Relaxed crystal structures

MnNi7 (Fm-3m), relaxed in PBEsol:
{"group": "Fm-3m", "cell": {"a": 6.974}, "sites": [["Mn", "4a", 0, 0, 0], ["Ni", "4b", 0.5, 0.5, 0.5], ["Ni", "24d", 0, 0.25, 0.25]]}
